Relaxed structures from a DFT study of these cases:
- a layer of atomic N on the Al-terminated RuAl(100) surface; 5.6 N atoms/nm²
- subsurface interstitial N under the Al-terminated RuAl(100) surface
- inward diffusion of N at the Al-terminated RuAl(100) surface
- outward diffusion of N at the Al-terminated RuAl(100) surface
- the transition state for diffusion of N into the Al-terminated RuAl(100) surface

They can include metastable forms, forms that only their symmetry keeps from distorting, and reference structures, such as a clean host or a free molecule. Many lattices were held, and may come from another functional. Learned potentials proposed many of the starting structures, and made any amorphous part.

A slab (40 Al, 4 N and 32 Ru atoms), relaxed in rev-vdW-DF2 with the first 24 atoms held:
76
Lattice="8.4615 0 0 0 8.4615 0 0 0 25.5" pbc="T T F"
Al 0 0 5.5
Al 4.231 0 5.5
Al 2.115 2.115 5.5
Al 6.346 2.115 5.5
Al 0 4.231 5.5
Al 4.231 4.231 5.5
Al 2.115 6.346 5.5
Al 6.346 6.346 5.5
Ru 2.115 0 6.996
Ru 6.346 0 6.996
Ru 0 2.115 6.996
Ru 4.231 2.115 6.996
Ru 2.115 4.231 6.996
Ru 6.346 4.231 6.996
Ru 0 6.346 6.996
Ru 4.231 6.346 6.996
Al 0 0 8.492
Al 4.231 0 8.492
Al 2.115 2.115 8.492
Al 6.346 2.115 8.492
Al 0 4.231 8.492
Al 4.231 4.231 8.492
Al 2.115 6.346 8.492
Al 6.346 6.346 8.492
Ru 2.107 0.008 10.013
Ru 0.007 2.108 10.008
Ru 4.236 2.12 9.988
Ru 2.119 4.236 9.976
Ru 6.346 4.23 9.989
Ru 4.232 6.345 9.98
Ru 8.457 6.341 9.988
Ru 6.341 8.458 9.976
Al 6.374 2.103 11.471
Al 2.132 2.155 11.484
Al 0.012 4.203 11.471
Al 4.232 4.246 11.481
Al 6.331 6.345 11.48
Al 2.118 6.362 11.463
Al 8.422 8.445 11.484
Al 4.215 8.459 11.463
Ru 4.277 2.113 12.95
Ru 0.002 6.3 12.95
Ru 2.091 0.025 13.005
Ru 0.008 2.108 13.031
Ru 6.357 4.22 12.97
Ru 2.126 4.287 12.959
Ru 4.207 6.37 12.987
Ru 6.29 8.451 12.959
Al 2.374 2.3 14.439
Al 8.277 8.203 14.439
Al 4.18 0.013 14.491
Al 6.312 2.154 14.482
Al 4.319 4.241 14.486
Al 8.423 4.265 14.482
Al 6.336 6.258 14.486
Al 2.103 6.396 14.491
N 1.063 1.053 14.604
Ru 6.31 0.001 15.818
Ru 2.115 4.267 15.818
Ru 8.423 2.154 16.034
Ru 4.245 6.332 16.039
Ru 4.271 2.118 16.087
Ru 8.459 6.306 16.087
Ru 6.399 4.178 16.198
Ru 2.097 0.018 16.254
Al 2.19 2.307 17.405
Al 4.083 4.237 17.409
Al 2.154 6.237 17.408
Al 6.341 6.494 17.409
Al 4.34 8.423 17.408
Al 8.27 8.387 17.405
Al 6.195 1.833 17.605
Al 0.283 4.382 17.605
N 7.507 3.07 17.772
N 2.173 4.232 18.118
N 6.345 8.404 18.118

A slab (40 Al, 4 N and 32 Ru atoms), relaxed in rev-vdW-DF2 with the first 24 atoms held:
76
Lattice="8.4615 0 0 0 8.4615 0 0 0 25.5" pbc="T T F"
Al 0 0 5.5
Al 4.231 0 5.5
Al 2.115 2.115 5.5
Al 6.346 2.115 5.5
Al 0 4.231 5.5
Al 4.231 4.231 5.5
Al 2.115 6.346 5.5
Al 6.346 6.346 5.5
Ru 2.115 0 6.996
Ru 6.346 0 6.996
Ru 0 2.115 6.996
Ru 4.231 2.115 6.996
Ru 2.115 4.231 6.996
Ru 6.346 4.231 6.996
Ru 0 6.346 6.996
Ru 4.231 6.346 6.996
Al 0 0 8.492
Al 4.231 0 8.492
Al 2.115 2.115 8.492
Al 6.346 2.115 8.492
Al 0 4.231 8.492
Al 4.231 4.231 8.492
Al 2.115 6.346 8.492
Al 6.346 6.346 8.492
Ru 2.116 0.001 9.991
Ru 6.346 0.002 9.983
Ru 0 2.115 9.984
Ru 4.229 2.114 9.991
Ru 2.114 4.229 9.98
Ru 6.346 4.232 9.995
Ru 4.231 6.346 9.988
Ru 8.46 6.342 9.987
Al 2.11 2.122 11.476
Al 6.346 2.11 11.473
Al 0.006 4.224 11.479
Al 4.224 4.231 11.476
Al 2.116 6.344 11.469
Al 6.343 6.358 11.479
Al 4.236 8.458 11.483
Al 8.453 8.458 11.474
Ru 2.115 0 12.973
Ru 0.002 2.099 12.97
Ru 4.217 2.117 12.982
Ru 2.12 4.238 12.97
Ru 6.338 4.239 12.965
Ru 0.006 6.346 12.968
Ru 4.221 6.343 12.98
Ru 6.341 8.46 12.981
Al 6.325 2.143 14.364
Al 8.422 4.21 14.426
Al 2.128 2.07 14.469
Al 4.273 4.231 14.476
Al 6.34 6.339 14.454
Al 2.12 6.406 14.489
Al 0.03 8.441 14.473
Al 4.209 8.46 14.469
Ru 2.112 4.204 15.779
Ru 6.346 0.067 15.923
Ru 8.406 2.125 15.942
Ru 8.418 6.244 15.984
Ru 4.29 6.35 16.044
Ru 2.102 0.064 16.127
Ru 6.336 4.225 16.119
Ru 4.229 2.139 16.172
N 6.35 2.169 16.422
Al 2.13 6.232 17.313
Al 0.066 8.248 17.376
Al 4.211 8.426 17.364
Al 1.961 2.308 17.549
Al 4.024 4.294 17.451
Al 6.378 6.517 17.453
Al 0.213 4.282 17.575
N 2.164 4.387 18.061
Al 6.862 1.714 18.161
N 0.095 2.477 18.197
N 6.797 8.311 18.209

A slab (40 Al, 4 N and 32 Ru atoms), relaxed in rev-vdW-DF2 with the first 24 atoms held:
76
Lattice="8.4615 0 0 0 8.4615 0 0 0 25.5" pbc="T T F"
Al 0 0 5.5
Al 4.231 0 5.5
Al 2.115 2.115 5.5
Al 6.346 2.115 5.5
Al 0 4.231 5.5
Al 4.231 4.231 5.5
Al 2.115 6.346 5.5
Al 6.346 6.346 5.5
Ru 2.115 0 6.996
Ru 6.346 0 6.996
Ru 0 2.115 6.996
Ru 4.231 2.115 6.996
Ru 2.115 4.231 6.996
Ru 6.346 4.231 6.996
Ru 0 6.346 6.996
Ru 4.231 6.346 6.996
Al 0 0 8.492
Al 4.231 0 8.492
Al 2.115 2.115 8.492
Al 6.346 2.115 8.492
Al 0 4.231 8.492
Al 4.231 4.231 8.492
Al 2.115 6.346 8.492
Al 6.346 6.346 8.492
Ru 2.117 0 9.99
Ru 6.35 0.006 9.982
Ru 4.229 2.115 9.991
Ru 8.459 2.114 9.985
Ru 2.115 4.227 9.982
Ru 6.348 4.232 9.992
Ru 0 6.345 9.987
Ru 4.229 6.345 9.988
Al 2.118 2.12 11.479
Al 6.341 2.115 11.478
Al 0.004 4.231 11.478
Al 4.23 4.235 11.48
Al 2.115 6.346 11.479
Al 6.338 6.351 11.479
Al 0.003 8.455 11.475
Al 4.241 8.461 11.483
Ru 0.004 2.106 12.96
Ru 4.228 2.12 12.986
Ru 2.119 4.24 12.969
Ru 6.343 4.239 12.973
Ru -0.001 6.346 12.972
Ru 4.221 6.351 12.994
Ru 2.125 8.458 12.971
Ru 6.355 8.457 12.966
Al 6.316 2.162 14.427
Al 8.423 4.246 14.439
Al 4.207 0.007 14.475
Al 2.139 2.067 14.453
Al 4.273 4.24 14.473
Al 6.329 6.312 14.471
Al 2.096 6.397 14.491
Al 0.074 8.412 14.464
Ru 6.379 0.039 15.789
Ru 8.44 2.106 15.794
Ru 2.113 4.206 15.789
Ru 4.242 2.138 16.071
Ru 6.346 4.2 16.132
Ru 4.229 6.339 16.065
Ru 8.412 6.291 16.063
Ru 2.152 0.046 16.181
Al 8.409 0.058 17.404
Al 2.058 6.205 17.356
Al 6.341 6.552 17.401
Al 4.43 8.444 17.376
Al 1.935 2.232 17.492
Al 0.151 4.109 17.475
Al 3.953 4.362 17.541
Al 6.621 1.874 17.695
N 5.296 3.124 17.662
N 0.024 2.141 18.058
N 2.078 4.215 18.064
N 6.366 8.449 18.073

A slab (40 Al, 4 N and 32 Ru atoms), relaxed in rev-vdW-DF2 with the first 24 atoms held:
76
Lattice="8.4615 0 0 0 8.4615 0 0 0 25.5" pbc="T T F"
Al 0 0 5.5
Al 4.231 0 5.5
Al 2.115 2.115 5.5
Al 6.346 2.115 5.5
Al 0 4.231 5.5
Al 4.231 4.231 5.5
Al 2.115 6.346 5.5
Al 6.346 6.346 5.5
Ru 2.115 0 6.996
Ru 6.346 0 6.996
Ru 0 2.115 6.996
Ru 4.231 2.115 6.996
Ru 2.115 4.231 6.996
Ru 6.346 4.231 6.996
Ru 0 6.346 6.996
Ru 4.231 6.346 6.996
Al 0 0 8.492
Al 4.231 0 8.492
Al 2.115 2.115 8.492
Al 6.346 2.115 8.492
Al 0 4.231 8.492
Al 4.231 4.231 8.492
Al 2.115 6.346 8.492
Al 6.346 6.346 8.492
Ru 2.113 0.034 9.998
Ru 6.347 0.013 9.994
Ru 4.239 2.115 10.007
Ru 8.454 2.114 10.009
Ru 2.113 4.196 9.973
Ru 6.343 4.225 10.017
Ru 4.265 6.346 9.988
Ru 8.428 6.347 9.99
Al 2.117 6.334 11.199
Al 4.256 0.012 11.5
Al 8.429 0.02 11.511
Al 2.111 2.132 11.514
Al 4.227 4.217 11.503
Al 8.459 4.218 11.503
Al 6.349 6.363 11.51
Al 6.349 2.102 11.552
Ru 4.194 2.112 13.04
Ru 2.112 4.243 13.039
Ru 6.344 4.264 13.02
N 2.124 6.338 13.036
Ru 0.013 6.356 13.044
Ru 4.231 6.355 13.041
Ru 6.337 8.428 13.049
Ru 2.114 8.457 13.019
Ru 0.032 2.124 13.061
Al 6.334 2.185 14.522
Al 0.047 0.029 14.571
Al 4.169 0.018 14.571
Al 2.112 2.044 14.577
Al 4.299 4.197 14.552
Al 8.394 4.239 14.56
Al 6.375 6.284 14.561
Al 2.123 6.48 14.873
Ru 6.343 0.014 15.84
Ru 2.111 4.222 15.861
Ru 4.237 2.107 16.127
Ru 8.434 2.151 16.136
Ru 4.289 6.307 16.118
Ru 6.377 4.207 16.246
Ru 8.455 6.342 16.16
Ru 2.092 0.038 16.371
Al 2.155 2.304 17.481
Al 4.071 4.208 17.461
Al 2.181 6.209 17.523
Al 6.363 6.531 17.491
Al 4.368 8.414 17.452
Al 8.271 8.44 17.469
Al 6.175 1.848 17.625
Al 0.275 4.394 17.631
N 7.452 3.124 17.804
N 2.165 4.235 18.175
N 6.341 8.433 18.168

A slab (40 Al, 4 N and 32 Ru atoms), relaxed in rev-vdW-DF2 with the first 24 atoms held:
76
Lattice="8.4615 0 0 0 8.4615 0 0 0 25.5" pbc="T T F"
Al 0 0 5.5
Al 4.231 0 5.5
Al 2.115 2.115 5.5
Al 6.346 2.115 5.5
Al 0 4.231 5.5
Al 4.231 4.231 5.5
Al 2.115 6.346 5.5
Al 6.346 6.346 5.5
Ru 2.115 0 6.996
Ru 6.346 0 6.996
Ru 0 2.115 6.996
Ru 4.231 2.115 6.996
Ru 2.115 4.231 6.996
Ru 6.346 4.231 6.996
Ru 0 6.346 6.996
Ru 4.231 6.346 6.996
Al 0 0 8.492
Al 4.231 0 8.492
Al 2.115 2.115 8.492
Al 6.346 2.115 8.492
Al 0 4.231 8.492
Al 4.231 4.231 8.492
Al 2.115 6.346 8.492
Al 6.346 6.346 8.492
Ru 2.117 0.031 9.982
Ru 4.215 2.131 9.997
Ru 8.455 2.085 9.974
Ru 2.11 4.237 9.99
Ru 6.315 4.229 9.982
Ru 0.007 6.341 10.017
Ru 4.262 6.351 9.972
Ru 6.364 8.446 9.98
Al 4.277 0.037 11.504
Al 8.458 0.029 11.512
Al 2.095 2.114 11.506
Al 6.306 2.068 11.508
Al 8.229 3.985 11.51
Al 4.236 4.245 11.504
N 1.061 5.283 11.513
Al 6.325 6.348 11.506
Al 2.36 6.577 11.511
Ru 2.12 0.045 13.025
Ru 4.197 2.134 13.024
Ru 6.304 4.228 13.025
Ru 2.102 4.254 12.995
Ru 0.013 6.35 13.012
Ru 4.266 6.359 13.045
Ru 6.359 8.442 13.02
Ru 8.446 2.086 13.065
Al 4.172 0.015 14.521
Al 2.102 2.074 14.535
Al 6.31 2.163 14.508
Al 4.278 4.21 14.518
Al 8.372 4.225 14.517
Al 6.385 6.281 14.516
Al 2.144 6.46 14.53
Al 0.066 8.457 14.534
Ru 6.347 0.008 15.806
Ru 2.103 4.248 15.77
Ru 4.276 6.314 16.044
Ru 4.233 2.109 16.097
Ru 8.426 2.143 16.093
Ru 0.011 6.34 16.06
Ru 6.363 4.202 16.207
Ru 2.095 0.035 16.261
Al 2.139 2.316 17.404
Al 4.048 4.226 17.411
Al 2.168 6.225 17.385
Al 6.371 6.516 17.415
Al 4.362 8.404 17.396
Al 8.288 8.419 17.412
Al 6.184 1.831 17.587
Al 0.268 4.405 17.568
N 7.449 3.127 17.754
N 2.149 4.253 18.094
N 6.357 8.408 18.116
